Relaxed structures: amorphous SiO2/HfO2 with an oxide layer of 75% Mo and 25% Lu

Each slab has the added oxide between SiO2 below and HfO2 above. Learned potentials melted, quenched and relaxed it. DFT then relaxed only its middle, for up to 12 steps.

A slab (Hf24Lu2Mo6O117Si24), relaxed in r2SCAN:
173
Lattice="10.5 0 0 0 10.5 0 0 0 31" pbc="T T F"
O 1.498 8.148 5.456
O 4.139 8.991 5.585
O 9.318 9.075 5.558
O 6.758 9.815 5.825
O 3.448 6.298 5.876
Si 2.994 7.885 6.059
Si 0.307 8.926 6.247
O 0.81 10.486 6.35
Si 5.265 9.789 6.511
Si 8.231 9.89 6.484
O 5.073 0.924 6.686
O 8.931 0.849 6.875
O 4.364 3.748 6.916
O 0.397 2.699 7.128
Si 3.603 5.219 7.136
Si 0.012 1.104 7.238
Si 4.455 2.186 7.523
O 2.082 4.79 7.567
O 2.952 1.601 7.721
O 2.825 8.132 7.666
O 10.45 8.149 7.665
O 5.263 8.869 7.889
O 8.076 9.159 7.917
Si 1.056 3.74 8.237
O 4.382 6.175 8.244
O 8.307 6.559 8.336
Si 4.171 7.804 8.525
Si 9.045 8.014 8.495
O 0.596 0.721 8.737
O 5.297 2.321 8.922
O 6.665 4.502 9.037
O 10.365 4.466 9.043
Si 2.056 1.378 9.055
O 1.78 2.923 9.457
Si 7.479 5.797 9.527
O 8.236 2.725 9.748
Si 6.582 3.052 9.671
O 2.986 0.6 10.112
O 3.886 8.015 10.079
O 9.186 8.299 10.085
Si 9.368 3.873 10.227
O 6.45 6.681 10.414
O 8.547 5.225 10.607
O 6.009 3.177 11.163
O 10.152 3.466 11.58
Si 3.21 0.519 11.72
Si 3.731 8.025 11.684
Si 9.127 8.391 11.7
Si 6.486 6.882 12.04
O 4.536 1.284 12.241
O 2.583 6.966 12.179
O 0.111 7.96 12.18
O 3.288 9.481 12.169
O 1.845 1.077 12.328
O 7.239 1.245 12.276
O 7.955 7.465 12.337
O 5.18 7.776 12.344
O 8.819 9.831 12.295
Si 5.903 2.131 12.382
O 0.363 5.509 12.847
Si 1.111 6.917 12.858
O 6.263 5.626 13.038
Si 8.495 0.667 13.147
O 9.967 1.422 13.114
Si 10.014 4.138 13.08
O 8.376 4.106 13.325
Si 0.911 0.876 13.625
O 5.948 3.073 13.705
Si 6.867 4.406 13.868
O 0.624 9.804 14.1
O 1.286 7.336 14.478
O 10.475 3.658 14.554
O 8.134 0.838 14.684
O 1.674 1.473 14.865
O 8.876 8.357 14.921
O 2.634 4.95 15.085
Mo 10.408 8.761 15.435
O 7.103 4.465 15.483
Lu 8.611 2.695 15.653
Lu 1.54 3.128 16.036
Mo 1.991 6.263 16.035
O 6.211 6.66 16.445
O 3.686 2.349 16.594
O 3.24 7.163 16.703
O 0.274 7.255 16.664
O 10.221 2.156 16.847
O 10.264 9.888 16.766
O 7.326 9.522 17.022
O 7.203 1.798 17.105
O 8.871 4.532 17.293
O 1.28 5.1 17.333
Mo 7.042 5.45 17.255
O 2.231 0.075 17.717
O 5.071 0.329 17.826
Mo 3.572 1.252 17.92
Mo 7.155 0.322 18.056
Hf 0.261 0.89 18.217
O 5.834 4.509 18.205
Hf 10.037 6.033 18.169
O 8.133 6.633 18.247
O 1.814 2.456 18.352
O 8.784 0.449 18.842
O 4.012 2.061 19.608
O 0.522 7.238 19.646
O 7.079 2.299 19.946
O 10.416 4.758 19.877
O 6.37 7.551 19.852
O 0.548 10.129 19.892
O 6.425 10.108 19.922
O 10.379 2.199 19.97
O 3.475 4.586 20.048
Hf 1.711 3.477 20.098
O 3.687 7.505 20.093
O 3.654 9.905 20.147
Hf 5.435 3.643 20.196
O 7.185 4.814 20.272
Hf 1.868 8.691 20.389
Hf 8.748 3.444 20.463
Mo 5.215 8.645 20.576
O 1.952 2.043 21.447
Hf 10.455 0.731 21.527
Hf 7.099 0.862 21.513
Hf 3.656 0.952 21.525
Hf 3.459 6.006 21.543
Hf 0.027 6.227 21.5
O 8.835 7.267 21.514
Hf 7.154 6.321 21.57
O 5.317 2.104 21.747
O 8.764 2.09 21.889
O 1.732 4.786 21.906
O 5.243 4.884 21.902
O 1.789 7.328 21.867
O 8.927 4.772 22.034
O 5.308 7.506 22.043
O 1.791 10.014 22.024
O 5.34 10.006 22.033
O 8.793 10.122 21.964
O 3.546 0.69 23.648
O 0.063 5.947 23.649
O 0.061 0.698 23.654
O 7.066 0.692 23.653
O 3.563 5.943 23.652
O 7.044 5.946 23.654
O 3.555 3.414 23.835
O 7.051 3.42 23.841
O 0.061 8.67 23.841
O 3.559 8.666 23.843
O 0.057 3.424 23.851
O 7.063 8.67 23.851
Hf 1.809 4.537 24.132
Hf 5.301 4.539 24.136
Hf 8.804 4.535 24.134
Hf 1.81 9.787 24.134
Hf 5.309 9.781 24.133
Hf 8.813 9.789 24.14
Hf 3.553 1.95 25.23
Hf 0.057 1.951 25.237
Hf 7.054 1.953 25.232
Hf 0.061 7.203 25.232
Hf 3.558 7.199 25.236
Hf 7.058 7.199 25.238
O 1.805 0.659 25.609
O 5.304 0.659 25.596
O 8.811 0.661 25.611
O 1.811 5.91 25.603
O 5.304 5.907 25.614
O 8.806 5.91 25.6
O 1.811 3.101 25.66
O 5.301 3.1 25.66
O 8.8 3.1 25.659
O 5.308 8.349 25.663
O 8.813 8.349 25.663
O 1.808 8.352 25.662

A slab (Hf24Lu2Mo6O117Si24), relaxed in r2SCAN:
173
Lattice="10.5 0 0 0 10.5 0 0 0 31" pbc="T T F"
O 9.98 6.447 5.465
O 8.835 9.25 5.486
O 1.002 4.284 5.811
O 8.344 1.584 5.893
Si 9.176 7.733 6.104
O 3.7 4.014 6.229
O 8.813 4.104 6.207
O 4.013 0.08 6.267
O 2.123 1.965 6.332
Si 10.143 5.045 6.306
O 7.734 7.048 6.296
O 5.351 8.254 6.26
Si 8.335 0.041 6.415
O 6.27 3.27 6.477
Si 2.203 3.553 6.637
Si 7.845 2.907 6.728
O 1.362 9.98 6.691
O 5.545 5.747 6.847
O 6.756 10.362 6.754
Si 2.582 0.539 6.919
Si 5.262 9.753 6.883
Si 5.084 4.227 7.045
Si 6.294 7.138 6.977
O 10.095 8.07 7.4
O 9.394 0.018 7.67
Si 0.196 9.522 7.756
O 10.331 5.324 7.908
O 1.98 3.914 8.225
O 7.871 2.614 8.343
O 2.798 0.661 8.519
O 6.611 7.559 8.524
O 4.989 9.603 8.47
O 4.756 4.007 8.615
Si 0.583 4.335 8.955
O 10.26 2.956 9.127
O 0.914 9.46 9.205
O 2.945 8.305 9.425
Si 5.827 8.621 9.511
Si 2.446 9.863 9.515
Si 8.726 3.089 9.607
O 3.409 5.628 9.9
Si 4.008 4.125 10.006
O 8.203 4.598 10.002
O 3.232 2.73 10.406
O 0.729 4.996 10.406
Si 3.464 7.165 10.474
O 6.683 9.653 10.471
O 5.016 7.7 10.563
O 8.791 7.037 10.838
O 2.849 0.037 10.921
O 8.552 2.272 10.962
O 5.047 4.119 11.258
Si 8.164 5.59 11.253
Si 3.515 1.449 11.391
O 9.757 9.692 11.451
O 5.131 1.134 11.558
Si 6.318 0.04 11.809
O 6.707 5.978 11.855
O 2.7 7.056 11.853
Mo 9.264 8.254 12.163
Si 8.952 1.627 12.38
Lu 1.184 5.641 12.355
O 7.698 0.58 12.487
O 0.077 1.43 12.475
Si 5.693 4.87 12.487
O 8.954 4.984 12.586
O 2.743 1.788 12.778
O 0.116 7.485 12.924
O 5.758 9.512 12.945
O 6.632 3.869 13.323
Si 1.264 2.162 13.354
O 8.016 8.469 13.447
O 4.614 5.467 13.501
O 1.137 3.755 13.572
O 8.784 2.574 13.705
Si 8.18 4.045 13.74
O 2.188 6.218 14.279
Mo 6.269 8.528 14.444
Si 3.762 6.429 14.46
O 4.529 7.861 14.501
O 1.211 1.378 14.851
O 8.275 4.716 15.196
O 7.058 7.057 15.329
O 6.41 9.714 15.596
O 10.257 6.303 15.776
Lu 1.61 5.137 16.047
O 3.804 5.933 16.046
O 2.879 3.221 16.269
Mo 8.58 6.255 16.27
Mo 1.541 2.133 16.5
O 0.331 3.367 16.771
O 0.789 8.978 16.987
O 8.719 8.006 17.076
O 3.933 8.515 17.143
Mo 3.835 6.943 17.713
O 8.551 5.546 17.84
O 1.807 1.069 17.876
O 2.061 6.121 17.926
O 9.135 0.069 17.99
Mo 9.97 8.987 18.026
O 5.437 6.326 18.095
O 10.121 7.551 19.43
O 3.568 7.3 19.66
O 0.315 9.861 19.656
O 7.095 1.939 19.795
O 3.677 1.973 19.821
O 7.089 4.693 19.825
O 3.677 4.783 19.813
O 0.122 4.9 19.808
O 3.647 9.997 19.771
O 7.022 9.971 19.785
O 0.059 1.923 19.866
O 7.13 7.193 19.938
Hf 8.766 0.738 20.022
Hf 1.931 0.722 20.055
Hf 1.922 5.794 20.054
Hf 8.773 5.876 20.071
Hf 5.354 0.639 20.189
Hf 5.469 5.856 20.19
Hf 0.096 3.333 21.297
Hf 3.644 3.31 21.313
Hf 7.127 3.286 21.322
Hf 0.097 8.568 21.298
Hf 3.588 8.628 21.298
Hf 7.114 8.606 21.312
O 8.906 9.73 21.426
O 1.882 4.395 21.53
O 8.861 4.436 21.547
O 5.383 4.408 21.64
O 1.766 7.155 21.588
O 1.856 9.716 21.562
O 5.331 9.703 21.633
O 1.884 1.905 21.735
O 5.275 7.178 21.747
O 5.38 1.886 21.783
O 8.818 1.918 21.762
O 8.964 7.157 21.753
O 3.599 3.05 23.424
O 0.101 3.051 23.42
O 7.104 3.054 23.426
O 0.106 8.3 23.433
O 3.615 8.304 23.431
O 7.11 8.305 23.436
O 0.106 0.526 23.615
O 3.606 0.528 23.621
O 7.106 0.531 23.628
O 0.106 5.78 23.619
O 3.606 5.78 23.619
O 7.106 5.781 23.626
Hf 1.855 1.645 23.905
Hf 5.355 1.646 23.912
Hf 8.857 1.646 23.909
Hf 1.857 6.896 23.914
Hf 5.357 6.897 23.918
Hf 8.857 6.899 23.919
Hf 0.103 4.309 25.003
Hf 3.602 4.31 25.005
Hf 7.104 4.311 25.01
Hf 0.108 9.564 25.011
Hf 3.607 9.562 25.013
Hf 7.107 9.563 25.017
O 1.854 0.213 25.436
O 5.354 0.213 25.441
O 8.861 0.214 25.438
O 1.853 3.02 25.374
O 5.353 3.02 25.379
O 8.855 3.022 25.378
O 1.855 5.46 25.434
O 5.351 5.46 25.441
O 8.857 5.461 25.439
O 1.859 8.271 25.383
O 5.358 8.273 25.387
O 8.858 8.272 25.391

A slab (Hf24Lu2Mo6O117Si24), relaxed in r2SCAN:
173
Lattice="10.5 0 0 0 10.5 0 0 0 30" pbc="T T F"
O 6.786 10.088 5.06
O 1.712 0.873 5.188
O 9.535 0.22 5.265
O 4.285 0.281 5.253
O 4.627 8.132 5.319
O 7.779 2.079 5.619
O 3.583 2.873 5.612
O 4.343 5.45 5.566
O 2.183 6.984 5.634
Si 5.308 9.598 5.67
Si 8.001 0.454 5.798
Si 3.167 1.306 5.82
O 9.868 6.897 5.944
Si 0.483 0.132 6
Si 3.774 6.914 6.031
O 8.024 4.979 6.21
O 0.832 9.074 6.273
Si 4.42 4.039 6.394
Si 0.841 7.464 6.422
Si 7.532 3.424 6.543
O 5.934 3.531 6.601
Si 8.569 6.41 6.833
O 7.524 7.674 7.075
O 5.565 9.463 7.267
O 7.997 10.326 7.327
O 0.487 0.898 7.446
O 3.092 1.121 7.426
O 3.866 6.94 7.675
Si 7.041 9.083 7.829
O 8.294 2.97 7.894
O 3.903 4.361 7.909
O 1.005 6.893 7.946
O 9.058 6.115 8.344
Si 1.804 0.98 8.391
Si 3.947 5.738 8.782
O 1.977 10.034 9.113
O 7.072 8.717 9.377
Si 8.037 2.725 9.487
Si 1.239 6.619 9.517
O 1.69 2.065 9.64
O 2.706 6.019 9.726
O 5.264 6.013 9.692
O 6.503 2.345 9.834
Si 9.163 5.595 9.852
O 8.829 1.408 10.053
O 0.251 5.472 10.089
O 8.443 4.166 10.174
O 1.067 7.953 10.404
Si 1.468 9.501 10.553
O 8.691 6.893 10.693
O 4.358 8.353 10.684
O 4.739 0.625 10.803
Si 7.655 8.116 10.775
Si 5.063 6.931 11.049
O 0.185 10.362 10.988
Si 5.617 1.96 11.145
Si 9.18 0.303 11.19
Si 1.638 2.66 11.179
O 2.397 4.098 11.23
O 4.831 3.327 11.444
O 8.276 9.474 11.393
Si 4.178 9.757 11.516
O 6.477 7.437 11.646
O 0.07 2.836 11.688
O 2.576 9.795 11.679
Si 3.772 4.38 12.05
O 4.273 5.922 12.043
O 6.527 1.639 12.45
O 2.313 1.896 12.435
O 8.985 0.994 12.673
O 4.944 9.635 12.925
Mo 9.806 2.976 13.404
O 9.657 4.633 13.499
Si 7.564 1.135 13.576
O 3.494 4.037 13.614
Mo 2.765 2.494 14.313
O 6.587 4.756 14.293
O 3.994 1.357 14.423
O 8.243 2.407 14.4
O 0.661 2.503 14.411
O 7.103 10.376 14.433
O 5.55 7.48 14.545
Mo 5.331 9.154 14.71
O 0.909 9.542 14.842
O 3.733 9.351 15.412
Mo 6.169 5.379 15.816
O 2.707 3.15 15.941
O 4.399 5.179 16.093
O 7.246 6.744 16.339
O 9.663 0.563 16.485
O 5.971 9.473 16.455
Mo 0.634 9.71 16.493
O 9.395 4.755 16.71
O 9.402 8.517 16.698
O 1.891 0.512 17.02
O 4.551 1.624 16.985
Hf 7.962 10.037 16.974
O 6.522 4.114 17.087
Lu 9.039 2.705 17.183
O 7.288 1.349 17.309
Hf 9.096 6.531 17.347
O 1.501 8.323 17.261
Hf 4.071 10.326 17.322
Hf 4.243 3.513 17.5
O 0.088 2.514 18.654
O 4.865 5.408 18.772
O 2.941 2.853 18.918
O 7.821 6.304 18.916
O 5.371 10.181 18.901
O 10.359 6.736 18.955
O 0.311 9.934 18.964
O 2.913 9.92 18.999
O 8.107 10.057 18.954
O 5.494 2.921 19.111
O 8 3.029 19.101
Hf 1.464 1.19 19.244
O 2.751 6.602 19.317
Hf 6.745 1.192 19.382
Hf 6.77 4.628 19.436
Hf 1.409 8.195 19.437
Mo 4.111 6.132 20.379
O 4.932 7.712 20.536
Lu 9.495 2.855 20.593
Hf 9.055 6.772 20.604
Hf 4.171 9.882 20.63
Hf 9.41 9.985 20.593
Hf 4.106 2.871 20.67
O 0.191 1.097 20.842
O 5.327 1.179 20.919
O 10.496 8.255 20.91
O 2.799 1.221 20.968
O 8.058 1.19 21
O 5.462 4.731 21.004
O 8.25 4.83 21.002
O 2.929 4.726 21.094
O 7.968 8.323 21.07
O 2.603 8.559 21.092
O 3.941 3.008 22.728
O 9.192 3.004 22.724
O 3.942 6.506 22.727
O 9.191 6.502 22.725
O 3.941 10.005 22.727
O 9.191 10.002 22.725
O 1.413 3.004 22.923
O 6.664 3.003 22.922
O 1.413 6.505 22.922
O 6.662 6.503 22.92
O 1.413 10.005 22.923
O 6.662 10.003 22.92
Hf 2.526 1.255 23.211
Hf 7.776 1.253 23.207
Hf 2.526 4.756 23.211
Hf 7.777 4.753 23.207
Hf 2.527 8.255 23.21
Hf 7.776 8.254 23.208
Hf 5.191 3.003 24.312
Hf 10.439 3.003 24.311
Hf 5.189 6.503 24.311
Hf 10.438 6.503 24.31
Hf 5.19 10.002 24.312
Hf 10.44 10.002 24.311
O 1.084 1.253 24.735
O 3.892 1.256 24.685
O 6.334 1.253 24.733
O 9.141 1.256 24.682
O 1.083 4.753 24.733
O 3.892 4.76 24.687
O 6.334 4.752 24.733
O 9.142 4.755 24.683
O 1.084 8.254 24.735
O 3.893 8.256 24.686
O 6.335 8.252 24.731
O 9.142 8.254 24.683

A slab (Hf24Lu2Mo6O117Si24), relaxed in r2SCAN:
173
Lattice="10.5 0 0 0 10.5 0 0 0 30" pbc="T T F"
O 10.209 9.089 5.148
O 7.659 10.104 5.138
O 9.969 1.146 5.235
O 5.078 9.391 5.213
O 5.818 1.536 5.253
O 4.571 6.675 5.329
O 2.568 8.235 5.348
O 1.618 2.688 5.498
Si 6.171 0 5.714
O 4.926 4.071 5.699
O 2.42 5.132 5.739
Si 9.177 10.267 5.668
Si 4.148 8.184 5.802
O 7.561 3.459 5.887
Si 1.2 8.951 5.862
O 1.77 10.483 5.874
Si 0.911 1.338 6.004
Si 6.017 2.934 6.092
Si 4.015 5.354 6.117
Si 1.333 4.062 6.333
O 10.188 4.301 6.339
Si 8.727 3.839 6.977
O 0.701 8.116 7.166
O 6.209 0.022 7.344
O 9.097 10.41 7.308
O 4.386 8.223 7.425
O 0.667 1.459 7.604
O 5.759 2.565 7.663
O 4.184 5.686 7.726
O 8.077 5.046 7.838
O 8.884 2.545 7.95
O 1.819 3.884 7.854
Si 9.695 1.157 8.194
Si 5.887 1.155 8.454
Si 4.749 7.035 8.485
O 6.361 6.863 8.695
Si 0.97 7.788 8.701
O 1.498 6.259 8.897
O 4.324 0.791 8.959
O 2.197 8.828 9.067
Si 1.822 4.7 9.223
Si 7.403 5.679 9.167
O 9.815 0.785 9.734
O 6.684 1.29 9.846
O 10.352 8.147 9.796
O 3.233 4.404 9.992
O 6.467 4.659 10.028
O 4.128 7.374 9.958
O 0.67 4.046 10.13
O 8.65 6.037 10.149
Si 3.479 0.804 10.324
O 1.908 1.088 10.344
Si 2.984 8.428 10.417
Si 0.379 0.833 10.957
O 3.665 9.809 11.047
O 4.268 2.112 11.148
Si 6.165 1.593 11.375
Si 3.586 3.749 11.43
O 1.865 7.861 11.449
Si 0.253 8.317 11.406
Si 0.602 3.658 11.716
Si 6.427 4.469 11.65
O 0.236 9.915 11.711
O 0.067 2.138 11.842
Si 8.986 5.906 11.761
O 6.837 2.922 11.922
O 4.841 4.516 12.085
O 9.695 7.334 12.149
O 2.187 3.659 12.229
O 10.045 4.757 12.247
O 5.995 0.357 12.278
O 7.503 5.463 12.327
O 5.943 7.839 13.359
Lu 4.608 9.625 13.37
O 3.131 0.705 13.875
O 8.432 1.232 13.966
O 2.494 6.255 14.062
O 1.037 8.604 14.141
O 0.956 2.274 14.572
O 7.978 6.497 14.802
Mo 6.978 7.858 14.828
O 8.18 9.208 14.785
O 3.591 8.669 14.927
Mo 7.409 0.583 15.143
Mo 1.99 7.523 15.075
O 5.82 9.88 15.073
Mo 2.341 1.585 15.222
O 6.131 1.951 15.296
O 9.522 4.277 15.458
O 3.581 2.945 15.641
O 0.445 6.643 15.979
O 6.087 7.686 16.466
O 1.907 0.587 16.635
Mo 10.333 5.083 16.683
O 8.038 0.652 16.761
Mo 5.012 2.47 16.787
Hf 4.515 9.089 16.751
O 4.57 0.65 16.88
O 2.769 7.667 16.886
O 6.079 3.862 16.973
O 1.235 4.017 16.953
O 8.948 5.278 17.991
O 3.698 2.724 18.257
O 6.113 2.071 18.547
O 3.475 9.289 18.543
O 6.007 9.377 18.454
O 0.897 5.846 18.649
O 8.651 9.31 18.587
O 8.649 2.264 18.66
O 3.424 5.723 18.658
Lu 7.32 7.585 18.685
O 0.945 9.207 18.674
Hf 2.056 0.415 18.848
O 1.092 2.218 18.826
Hf 7.405 3.932 18.844
O 6.32 5.692 18.808
Hf 7.583 0.48 18.918
Hf 2.199 4.084 18.927
Hf 2.248 7.481 18.903
Hf 4.817 5.769 20.146
O 8.916 7.353 20.133
Hf 10.019 9.181 20.123
O 3.617 0.636 20.174
Hf 4.785 2.293 20.159
Hf 10.054 2.263 20.159
Hf 10.06 5.748 20.186
Hf 4.837 9.31 20.162
O 8.883 4.094 20.32
O 3.679 7.553 20.348
O 8.947 0.499 20.424
O 6.222 3.86 20.549
O 3.654 3.971 20.453
O 0.931 0.422 20.584
O 6.205 0.477 20.585
O 0.943 4.048 20.589
O 0.939 7.493 20.62
O 6.165 7.638 20.554
O 10.291 2.25 22.259
O 5.042 2.252 22.263
O 5.045 5.75 22.262
O 10.296 5.753 22.261
O 5.045 9.253 22.263
O 10.294 9.254 22.262
O 2.32 2.252 22.461
O 7.57 2.251 22.458
O 2.323 5.75 22.459
O 7.573 5.751 22.456
O 2.323 9.252 22.459
O 7.571 9.251 22.465
Hf 1.209 0.5 22.744
Hf 6.459 0.501 22.748
Hf 1.209 4.001 22.745
Hf 6.458 4.001 22.745
Hf 1.211 7.501 22.745
Hf 6.46 7.5 22.747
Hf 9.046 2.25 23.846
Hf 3.794 2.251 23.85
Hf 3.797 5.749 23.849
Hf 9.045 5.75 23.846
Hf 9.049 9.25 23.85
Hf 3.796 9.251 23.848
O 5.093 0.502 24.221
O 10.344 0.502 24.218
O 5.092 4 24.219
O 10.341 4 24.216
O 5.093 7.499 24.219
O 10.343 7.502 24.217
O 2.651 0.501 24.272
O 7.903 0.503 24.274
O 2.65 4.001 24.274
O 7.901 4.001 24.269
O 2.653 7.502 24.271
O 7.902 7.498 24.273

A slab (Hf24Lu2Mo6O117Si24), relaxed in r2SCAN:
173
Lattice="10.5 0 0 0 10.5 0 0 0 31" pbc="T T F"
O 7.376 3.233 5.309
O 6.539 0.26 5.717
Si 7.037 1.801 6.094
O 9.09 5.178 6.209
Si 7.638 4.477 6.35
O 6.461 5.6 6.263
O 8.537 1.467 6.622
O 4.227 7.091 6.723
O 10.352 9.984 6.678
O 5.668 2.308 6.834
O 6.605 8.215 6.781
O 0.634 2.072 6.902
O 10.481 7.232 6.937
Si 6.073 9.755 6.933
Si 5.798 6.813 7.092
O 4.453 9.65 7.07
Si 9.944 0.983 7.208
O 2.06 8.692 7.204
O 3.15 3.108 7.299
O 0.946 4.693 7.311
Si 10.15 5.696 7.334
Si 3.575 8.362 7.54
Si 0.469 8.68 7.454
Si 1.544 3.213 7.64
O 7.687 3.846 7.848
Si 4.573 2.698 7.96
O 6.627 10.364 8.349
O 5.784 6.479 8.699
O 9.738 0.863 8.809
O 9.519 5.755 8.828
O 4.537 1.378 8.916
O 5.279 3.87 8.874
O 0.088 8.867 9.036
O 3.736 7.984 9.129
O 1.504 2.949 9.228
Si 6.876 3.673 9.232
Si 5.978 0.838 9.481
O 6.995 2.122 9.664
Si 10.233 10.21 9.833
Si 4.867 7.125 9.891
O 7.561 4.665 10.296
Si 8.859 5.637 10.323
O 1.095 0.032 10.637
Si 2.064 2.997 10.737
O 5.936 0.223 10.945
O 4.052 6.116 10.889
O 5.717 8.089 10.87
O 9.053 9.925 10.881
O 3.546 2.585 11.096
O 1.94 4.546 11.185
O 8.424 6.95 11.171
O 9.956 5.008 11.349
O 1.114 2.246 11.872
Si 0.846 5.308 12.042
Si 1.242 0.613 12.146
O 1.598 6.766 12.128
Si 3.237 6.541 12.234
Si 6.316 0.536 12.496
Si 5.506 8.221 12.488
Si 9.048 10.073 12.49
O 7.897 0.635 12.844
Si 8.164 7.177 12.784
O 3.968 7.845 12.816
O 2.618 0.319 12.864
O 10.466 0.117 13.023
O 5.631 1.832 13.069
Lu 3.638 2.083 13.093
O 6.568 7.154 13.103
O 8.748 8.643 13.156
O 5.78 9.646 13.175
O 3.412 5.413 13.432
O 0.866 4.764 13.653
O 8.886 6.136 13.769
Si 2.344 4.805 14.459
O 2.923 3.371 14.9
O 2.554 8.566 15.197
O 10.388 1.858 15.307
Lu 9.954 5.568 15.379
O 5.2 1.146 15.62
O 2.714 0.92 15.741
O 1.801 5.65 15.749
O 5.65 3.712 15.905
O 7.161 9.43 15.923
O 7.664 1.692 16.206
Mo 2.784 9.724 16.399
Hf 3.849 2.463 16.594
O 8.875 3.855 16.604
O 9.202 7.47 16.552
Mo 6.112 0.098 16.719
Mo 9.446 1.561 16.651
O 9.444 10.295 16.926
Mo 6.904 3.526 17.101
O 4.603 9.636 17.168
O 3.368 4.361 17.457
O 0.144 5.464 17.494
Mo 8.379 8.662 17.509
O 1.526 9.498 17.512
O 6.865 5.104 17.847
Mo 2.075 5.522 17.766
O 5.687 2.236 17.907
O 6.871 7.779 17.998
O 2.75 7.013 18.124
O 3.067 1.759 18.244
O 10.465 2.192 18.162
O 7.065 0.058 18.285
Hf 9.665 4.115 18.614
O 7.928 2.83 18.74
O 9.04 8.628 19.142
O 1.446 4.827 19.424
Hf 6.936 6.594 19.652
O 8.633 5.466 19.785
O 5.111 0.108 19.946
O 5.332 5.608 19.929
O 1.695 0.007 19.983
Hf 6.792 1.491 19.992
O 8.778 0.605 20.137
Hf 3.421 1.292 20.097
Hf 0.185 1.348 20.224
O 4.854 2.642 20.53
O 10.009 3.273 20.541
O 6.921 8.246 20.917
O 1.897 2.45 20.959
O 7.175 3.063 21.32
O 3.481 8.242 21.281
Hf 8.747 9.436 21.325
Hf 5.312 4.34 21.431
Hf 1.625 4.367 21.403
O 10.443 8.38 21.426
Hf 1.752 9.216 21.533
Hf 5.146 9.341 21.487
Hf 8.643 4.411 21.568
O 6.908 0.205 21.881
O 3.425 5.08 21.898
O 6.993 5.593 21.94
O 3.468 0.213 21.993
O 10.48 0.37 21.982
O 10.479 5.356 22.021
O 1.713 4.277 23.602
O 5.207 4.277 23.601
O 8.71 4.282 23.596
O 1.708 9.528 23.599
O 5.216 9.529 23.597
O 8.707 9.53 23.599
O 1.709 1.553 23.799
O 5.213 1.553 23.792
O 8.71 1.558 23.783
O 1.713 6.802 23.794
O 5.21 6.804 23.79
O 8.71 6.805 23.791
Hf 3.46 0.44 24.081
Hf 6.962 0.437 24.081
Hf 10.458 0.44 24.082
Hf 3.461 5.688 24.086
Hf 6.959 5.689 24.081
Hf 10.46 5.691 24.081
Hf 1.71 3.026 25.186
Hf 5.212 3.022 25.183
Hf 8.71 3.024 25.178
Hf 1.71 8.274 25.182
Hf 5.212 8.274 25.181
Hf 8.709 8.274 25.183
O 3.462 1.875 25.609
O 6.965 1.873 25.606
O 10.455 1.876 25.609
O 3.46 4.316 25.56
O 6.959 4.315 25.552
O 10.459 4.317 25.553
O 3.462 7.126 25.609
O 6.959 7.123 25.608
O 10.46 7.126 25.608
O 3.46 9.567 25.55
O 6.96 9.566 25.557
O 10.455 9.567 25.554
